Relaxed structures from a DFT study of the Σ11 (7 7 10)/(1 1 14)[1-10] asymmetric tilt grain boundary in bcc W

They can include metastable forms and reference structures, such as a clean host or a free molecule. Learned potentials proposed many of the starting structures, and made any amorphous part.

One form of the boundary (W114), relaxed in r2SCAN:
114
Lattice="4.4816 0 0 0 15.7655 0.0012 0 -7.44 26.3027" pbc="T T T"
W 1.12 4.614 0.079
W 3.361 13.867 0.38
W 1.12 7.327 0.548
W 3.361 0.788 0.776
W 1.12 10.037 1.041
W 3.361 3.502 1.192
W 1.12 12.761 1.515
W 3.361 6.218 1.672
W 1.12 -0.32 1.95
W 3.361 8.915 2.162
W 1.12 2.362 2.294
W 3.361 11.64 2.617
W 1.12 5.113 2.761
W 3.361 14.37 3.109
W 1.12 7.784 3.244
W 3.361 1.253 3.46
W 1.12 10.497 3.693
W 3.361 3.993 3.856
W 1.12 13.272 4.231
W 3.361 6.668 4.419
W 1.12 0.139 4.8
W 1.12 2.882 4.821
W 3.361 9.391 4.899
W 3.361 12.156 5.252
W 1.12 5.519 5.511
W 1.12 8.147 5.831
W 3.361 -0.986 5.956
W 3.361 1.701 6.071
W 1.12 11.02 6.303
W 3.361 4.546 6.662
W 1.12 13.614 7.195
W 1.12 2.541 7.303
W 3.361 7.137 7.446
W 3.361 11.321 7.79
W 1.12 9.149 8.106
W 1.12 4.959 8.329
W 1.12 0.265 8.573
W 3.361 2.633 8.68
W 3.361 -1.935 8.825
W 1.12 11.628 9.274
W 3.361 9.353 9.561
W 1.12 7.183 9.751
W 3.361 5.047 9.866
W 3.361 0.469 10.227
W 1.12 2.756 10.161
W 1.12 -1.736 10.435
W 3.361 11.807 10.816
W 1.12 9.572 11.12
W 3.361 7.348 11.314
W 1.12 5.136 11.488
W 3.361 2.904 11.688
W 1.12 0.646 11.842
W 3.361 -1.573 12.045
W 1.12 11.972 12.372
W 3.361 9.74 12.674
W 1.12 7.514 12.908
W 3.361 5.279 13.049
W 1.12 3.048 13.254
W 3.361 0.814 13.395
W 1.12 -1.412 13.629
W 3.361 -3.645 13.931
W 1.12 9.901 14.258
W 3.361 7.682 14.461
W 1.12 5.424 14.615
W 3.361 3.191 14.816
W 1.12 0.979 14.99
W 3.361 -1.245 15.183
W 1.12 -3.479 15.487
W 3.361 10.064 15.868
W 3.361 5.571 16.142
W 1.12 7.858 16.076
W 1.12 3.28 16.438
W 3.361 1.145 16.552
W 1.12 -1.025 16.742
W 3.361 -3.301 17.029
W 1.12 10.262 17.479
W 1.12 5.694 17.623
W 3.361 8.062 17.73
W 3.361 3.369 17.974
W 3.361 -0.822 18.198
W 1.12 -2.993 18.514
W 1.12 1.19 18.858
W 3.361 5.786 19
W 3.361 -5.287 19.108
W 1.12 3.781 19.641
W 3.361 -2.693 20
W 1.12 6.627 20.232
W 1.12 9.313 20.347
W 3.361 0.18 20.472
W 3.361 2.808 20.793
W 1.12 -3.829 21.051
W 1.12 -1.063 21.404
W 3.361 5.446 21.483
W 3.361 8.188 21.503
W 1.12 1.66 21.884
W 3.361 -4.944 22.072
W 1.12 4.334 22.447
W 3.361 -2.169 22.61
W 1.12 7.075 22.843
W 3.361 0.543 23.059
W 1.12 -6.043 23.194
W 3.361 3.215 23.542
W 1.12 -3.313 23.686
W 3.361 5.965 24.009
W 1.12 -0.588 24.141
W 3.361 8.648 24.353
W 1.12 2.11 24.631
W 3.361 -4.433 24.788
W 1.12 4.825 25.111
W 3.361 -1.71 25.262
W 1.12 7.539 25.527
W 3.361 1.001 25.755
W 1.12 -5.539 25.923
W 3.361 3.714 26.224

One form of the boundary (W114), relaxed in r2SCAN:
114
Lattice="4.4816 0 0 0 15.7655 -0.0039 0 -5.9318 26.3283" pbc="T T T"
W 0 7.883 0
W 2.241 1.348 0.245
W 0 10.604 0.401
W 2.241 4.054 0.732
W 0 13.319 0.854
W 2.241 6.764 1.147
W 0 0.252 1.371
W 2.241 9.475 1.561
W 0 2.925 1.878
W 2.241 12.195 1.95
W 0 5.638 2.283
W 2.241 14.926 2.459
W 0 8.357 2.652
W 2.241 1.82 2.98
W 0 11.064 3.041
W 2.241 4.513 3.413
W 0 13.829 3.551
W 2.241 7.251 3.854
W 0 0.7 4.168
W 2.241 9.975 4.284
W 2.241 12.732 4.563
W 0 3.42 4.652
W 0 6.131 4.943
W 0 8.753 5.228
W 2.241 -0.427 5.275
W 2.241 2.201 5.59
W 0 11.67 5.625
W 2.241 5.144 6.096
W 0 14.302 6.464
W 2.241 7.785 6.919
W 2.241 12.037 7.098
W 0 1.138 7.308
W 0 9.878 7.421
W 0 5.429 7.604
W 2.241 3.214 7.876
W 2.241 -1.172 8.091
W 0 12.364 8.555
W 2.241 10.043 8.823
W 0 7.799 8.9
W 2.241 5.658 9.114
W 0 3.385 9.328
W 2.241 1.165 9.46
W 0 -1.002 9.656
W 2.241 12.512 10.073
W 0 10.241 10.366
W 2.241 7.984 10.496
W 0 5.784 10.715
W 2.241 3.561 10.907
W 0 1.331 11.054
W 2.241 -0.873 11.291
W 0 12.654 11.612
W 2.241 10.403 11.886
W 0 8.167 12.096
W 2.241 5.944 12.279
W 0 3.719 12.461
W 2.241 1.495 12.663
W 0 -0.731 12.857
W 2.241 12.796 13.16
W 0 10.558 13.47
W 2.241 8.332 13.664
W 0 6.108 13.866
W 2.241 3.883 14.048
W 0 1.66 14.231
W 2.241 -0.576 14.441
W 0 -2.827 14.715
W 2.241 10.701 15.036
W 0 8.496 15.273
W 2.241 6.266 15.42
W 0 4.043 15.612
W 2.241 1.843 15.83
W 0 -0.414 15.961
W 2.241 -2.684 16.254
W 0 10.83 16.671
W 2.241 8.662 16.867
W 0 6.442 16.999
W 2.241 4.169 17.213
W 0 2.028 17.427
W 2.241 -0.216 17.504
W 0 -2.537 17.772
W 2.241 11 18.236
W 2.241 6.614 18.451
W 0 4.398 18.723
W 0 -0.051 18.906
W 0 8.69 19.019
W 2.241 -2.21 19.229
W 2.241 2.042 19.408
W 0 -4.475 19.863
W 2.241 4.683 20.231
W 0 -1.843 20.702
W 2.241 7.626 20.737
W 0 1.074 21.099
W 2.241 10.254 21.052
W 0 3.697 21.384
W 0 6.407 21.675
W 2.241 -2.905 21.764
W 2.241 -0.148 22.043
W 0 9.127 22.159
W 2.241 2.576 22.473
W 0 -4.001 22.776
W 2.241 5.314 22.914
W 0 -1.237 23.286
W 2.241 8.007 23.347
W 0 1.47 23.675
W 2.241 -5.099 23.867
W 0 4.189 24.044
W 2.241 -2.368 24.376
W 0 6.902 24.449
W 2.241 0.352 24.765
W 0 9.575 24.955
W 2.241 3.063 25.18
W 0 -3.491 25.473
W 2.241 5.773 25.594
W 0 -0.777 25.926
W 2.241 8.479 26.082

One form of the boundary (W230), relaxed in r2SCAN:
230
Lattice="8.9633 0 0 0 15.7655 -0.0011 0 -1.7356 26.4703" pbc="T T T"
W 6.722 0.003 -0.001
W 2.241 15.76 0.001
W 0.002 9.229 0.203
W 4.48 9.229 0.203
W 2.241 2.712 0.483
W 6.722 2.71 0.478
W 0.001 11.951 0.629
W 4.481 11.951 0.629
W 6.722 5.433 0.942
W 2.241 5.438 0.952
W -0.001 14.659 1.115
W 4.482 14.659 1.115
W 2.241 8.116 1.377
W 6.722 8.113 1.354
W 0.001 1.585 1.613
W 4.481 1.585 1.613
W 2.241 10.811 1.748
W 6.722 10.814 1.726
W 0.003 4.309 2.055
W 4.479 4.309 2.055
W 2.241 13.554 2.214
W 6.722 13.563 2.201
W 0.002 7.034 2.522
W 4.48 7.034 2.522
W 2.241 0.459 2.695
W 6.722 0.459 2.695
W 0 9.695 2.865
W 4.482 9.695 2.865
W 2.241 3.178 3.145
W 6.722 3.168 3.14
W 0.001 12.447 3.301
W 4.481 12.447 3.301
W 6.722 5.922 3.654
W 2.241 5.953 3.681
W 0.002 15.108 3.877
W 4.48 15.108 3.877
W 6.722 8.611 4.148
W 2.241 8.606 4.231
W 4.483 2.066 4.342
W 8.962 2.066 4.342
W 2.241 11.333 4.305
W 6.722 11.359 4.272
W 4.485 4.811 4.703
W 8.96 4.811 4.703
W 2.241 13.973 4.977
W 6.722 13.967 4.976
W 2.241 0.846 5.285
W 6.722 0.83 5.287
W 4.535 7.458 5.31
W 8.91 7.458 5.31
W 4.537 10.198 5.479
W 8.908 10.198 5.479
W 2.241 3.706 5.773
W 6.722 3.681 5.764
W 0.017 12.962 6.134
W 4.465 12.962 6.134
W 6.722 6.232 6.631
W 2.241 6.268 6.617
W 2.241 10.9 6.816
W 6.722 10.956 6.789
W 0.014 -0.198 6.922
W 4.467 -0.198 6.922
W 4.486 3.967 7.257
W 8.959 3.967 7.257
W 0.976 8.617 7.478
W 3.505 8.617 7.478
W 2.241 1.804 7.583
W 6.722 1.794 7.577
W 2.241 13.35 7.805
W 6.722 13.385 7.799
W 6.722 8.687 8.114
W 4.523 11.087 8.223
W 8.922 11.087 8.223
W 4.542 6.429 8.41
W 8.903 6.429 8.41
W 2.241 4.317 8.751
W 6.722 4.274 8.76
W 0.003 2.008 9.028
W 4.479 2.008 9.028
W 2.241 -0.173 9.2
W 6.722 -0.161 9.218
W 4.483 13.472 9.352
W 8.962 13.472 9.352
W 2.241 11.111 9.649
W 6.722 11.19 9.702
W 2.241 6.766 9.899
W 4.567 8.914 9.91
W 8.878 8.914 9.91
W 6.722 6.675 10.03
W 0.005 4.464 10.323
W 4.477 4.464 10.323
W 2.241 2.236 10.584
W 6.722 2.235 10.59
W 0.002 0.003 10.785
W 4.479 0.003 10.785
W 2.241 13.544 10.967
W 6.722 13.564 10.982
W 0 11.329 11.238
W 4.481 11.329 11.238
W 2.241 9.071 11.418
W 6.722 9.071 11.448
W 4.483 6.845 11.631
W 8.962 6.845 11.631
W 6.722 4.631 11.898
W 2.241 4.653 11.868
W 0.003 2.401 12.122
W 4.478 2.401 12.122
W 2.241 0.162 12.342
W 6.722 0.168 12.354
W 0.002 13.701 12.547
W 4.48 13.701 12.547
W 2.241 11.466 12.767
W 6.722 11.465 12.783
W 0.002 9.231 13.021
W 4.479 9.231 13.021
W 2.241 7.016 13.216
W 6.722 7.012 13.254
W 4.484 4.797 13.45
W 8.961 4.797 13.45
W 2.241 2.563 13.687
W 6.722 2.562 13.704
W 4.483 0.327 13.923
W 8.962 0.327 13.923
W 2.241 13.86 14.116
W 6.722 13.866 14.128
W 4.485 11.627 14.348
W 8.96 11.627 14.348
W 2.241 9.397 14.572
W 6.722 9.375 14.602
W 0.001 7.183 14.839
W 4.48 7.183 14.839
W 2.241 4.957 15.022
W 6.722 4.957 15.052
W 0 2.699 15.232
W 4.482 2.699 15.232
W 2.241 0.464 15.488
W 6.722 0.484 15.503
W 4.484 14.025 15.686
W 8.961 14.025 15.686
W 2.241 11.793 15.88
W 6.722 11.792 15.886
W 4.486 9.564 16.147
W 8.959 9.564 16.147
W 2.241 7.353 16.44
W 0.085 5.114 16.561
W 4.396 5.114 16.561
W 6.722 7.262 16.572
W 2.241 2.838 16.768
W 6.722 2.917 16.821
W 0.002 0.556 17.119
W 4.48 0.556 17.119
W 2.241 14.189 17.252
W 6.722 14.201 17.27
W 4.484 12.02 17.442
W 8.961 12.02 17.442
W 6.722 9.711 17.719
W 2.241 9.754 17.71
W 0.061 7.599 18.06
W 4.421 7.599 18.06
W 0.041 2.941 18.247
W 4.441 2.941 18.247
W 2.241 5.341 18.356
W 2.241 0.644 18.671
W 6.722 0.678 18.665
W 2.241 12.234 18.893
W 6.722 12.224 18.888
W 5.458 5.411 18.992
W 7.987 5.411 18.992
W 0.004 10.061 19.213
W 4.478 10.061 19.213
W 4.496 14.226 19.548
W 8.949 14.226 19.548
W 2.241 3.072 19.681
W 6.722 3.128 19.654
W 2.241 7.796 19.839
W 6.722 7.76 19.853
W 4.498 1.066 20.336
W 8.946 1.066 20.336
W 2.241 10.347 20.707
W 6.722 10.322 20.697
W 0.055 3.83 20.992
W 4.427 3.83 20.992
W 0.054 6.57 21.16
W 4.428 6.57 21.16
W 2.241 13.198 21.184
W 6.722 13.182 21.186
W 2.241 0.061 21.494
W 6.722 0.055 21.493
W 0.004 9.217 21.767
W 4.478 9.217 21.767
W 0.001 11.962 22.128
W 4.48 11.962 22.128
W 2.241 2.669 22.198
W 6.722 2.695 22.165
W 6.722 5.422 22.239
W 2.241 5.417 22.322
W 4.484 -1.08 22.593
W 8.961 -1.08 22.593
W 2.241 8.106 22.817
W 6.722 8.075 22.789
W 4.483 1.581 23.169
W 8.962 1.581 23.169
W 2.241 10.86 23.331
W 6.722 10.85 23.325
W 0 4.333 23.605
W 4.482 4.333 23.605
W 2.241 13.569 23.775
W 6.722 13.569 23.775
W 4.484 6.994 23.949
W 8.961 6.994 23.949
W 2.241 0.465 24.269
W 6.722 0.474 24.256
W 4.485 9.719 24.415
W 8.96 9.719 24.415
W 2.241 3.214 24.744
W 6.722 3.217 24.722
W 4.483 12.443 24.857
W 8.962 12.443 24.857
W 2.241 5.915 25.116
W 6.722 5.912 25.093
W 0.001 -0.631 25.355
W 4.481 -0.631 25.355
W 2.241 8.595 25.529
W 6.722 8.59 25.519
W 4.483 2.077 25.841
W 8.962 2.077 25.841
W 2.241 11.318 25.992
W 6.722 11.316 25.987
W 4.484 4.799 26.267
W 8.961 4.799 26.267

One form of the boundary (W116), relaxed in r2SCAN:
116
Lattice="4.4816 0 0 0 15.7655 -0.0022 0 -7.8237 26.7409" pbc="T T T"
W 1.12 4.584 0.139
W 3.361 13.886 0.338
W 1.12 7.316 0.571
W 3.361 0.782 0.805
W 1.12 10.066 0.969
W 3.361 3.484 1.264
W 1.12 12.785 1.472
W 3.361 6.19 1.715
W 1.12 -0.324 1.968
W 3.361 8.915 2.052
W 1.12 2.357 2.371
W 3.361 11.692 2.554
W 1.12 5.105 2.85
W 3.361 14.353 3.125
W 1.12 7.778 3.193
W 3.361 1.237 3.5
W 1.12 10.548 3.615
W 3.361 3.995 3.96
W 1.12 13.249 4.261
W 3.361 6.657 4.512
W 3.361 9.418 4.539
W 1.12 0.092 4.846
W 1.12 2.872 4.937
W 3.361 12.11 5.292
W 1.12 5.504 5.659
W 1.12 8.182 5.763
W 3.361 -1.065 6.054
W 3.361 1.662 6.086
W 1.12 10.947 6.321
W 3.361 4.375 6.833
W 3.361 8.962 6.99
W 1.12 13.506 7.294
W 1.12 2.232 7.433
W 3.361 11.368 7.966
W 3.361 6.738 8.256
W 1.12 9.068 8.363
W 1.12 4.629 8.51
W 1.12 0.063 8.812
W 3.361 2.373 8.823
W 3.361 -2.024 9.04
W 1.12 11.501 9.463
W 3.361 9.222 9.831
W 1.12 6.962 9.931
W 3.361 4.772 10.084
W 1.12 2.542 10.368
W 3.361 0.3 10.475
W 1.12 -1.894 10.671
W 3.361 11.644 11.028
W 1.12 9.391 11.346
W 3.361 7.14 11.518
W 1.12 4.916 11.695
W 3.361 2.698 11.9
W 1.12 0.458 12.067
W 3.361 -1.756 12.277
W 1.12 11.784 12.581
W 3.361 9.543 12.892
W 1.12 7.31 13.09
W 3.361 5.079 13.26
W 1.12 2.859 13.48
W 3.361 0.628 13.65
W 1.12 -1.605 13.848
W 3.361 -3.845 14.159
W 1.12 9.694 14.463
W 3.361 7.48 14.673
W 1.12 5.24 14.84
W 3.361 3.022 15.044
W 1.12 0.798 15.222
W 3.361 -1.453 15.394
W 1.12 -3.706 15.712
W 3.361 9.833 16.069
W 1.12 7.638 16.264
W 3.361 5.396 16.372
W 1.12 3.167 16.656
W 3.361 0.976 16.809
W 1.12 -1.284 16.909
W 3.361 -3.562 17.276
W 1.12 9.963 17.7
W 1.12 5.565 17.917
W 3.361 7.875 17.928
W 3.361 3.309 18.23
W 3.361 -1.13 18.376
W 1.12 1.201 18.484
W 1.12 -3.43 18.774
W 3.361 5.706 19.307
W 3.361 -5.568 19.445
W 1.12 -1.024 19.75
W 1.12 3.563 19.907
W 3.361 -3.009 20.419
W 1.12 6.276 20.654
W 1.12 9.003 20.686
W 3.361 -0.244 20.977
W 3.361 2.435 21.081
W 1.12 -4.171 21.448
W 3.361 5.066 21.803
W 3.361 7.846 21.894
W 1.12 -1.48 22.2
W 1.12 1.281 22.227
W 3.361 -5.311 22.479
W 1.12 3.943 22.779
W 3.361 -2.61 23.125
W 1.12 6.702 23.24
W 3.361 0.16 23.547
W 1.12 -6.415 23.614
W 3.361 2.833 23.89
W 1.12 -3.754 24.186
W 3.361 5.581 24.369
W 1.12 -0.977 24.688
W 3.361 8.263 24.772
W 1.12 1.748 25.025
W 3.361 -4.847 25.268
W 1.12 4.454 25.476
W 3.361 -2.128 25.771
W 1.12 7.156 25.934
W 3.361 0.622 26.169
W 1.12 -5.948 26.402
W 3.361 3.354 26.601
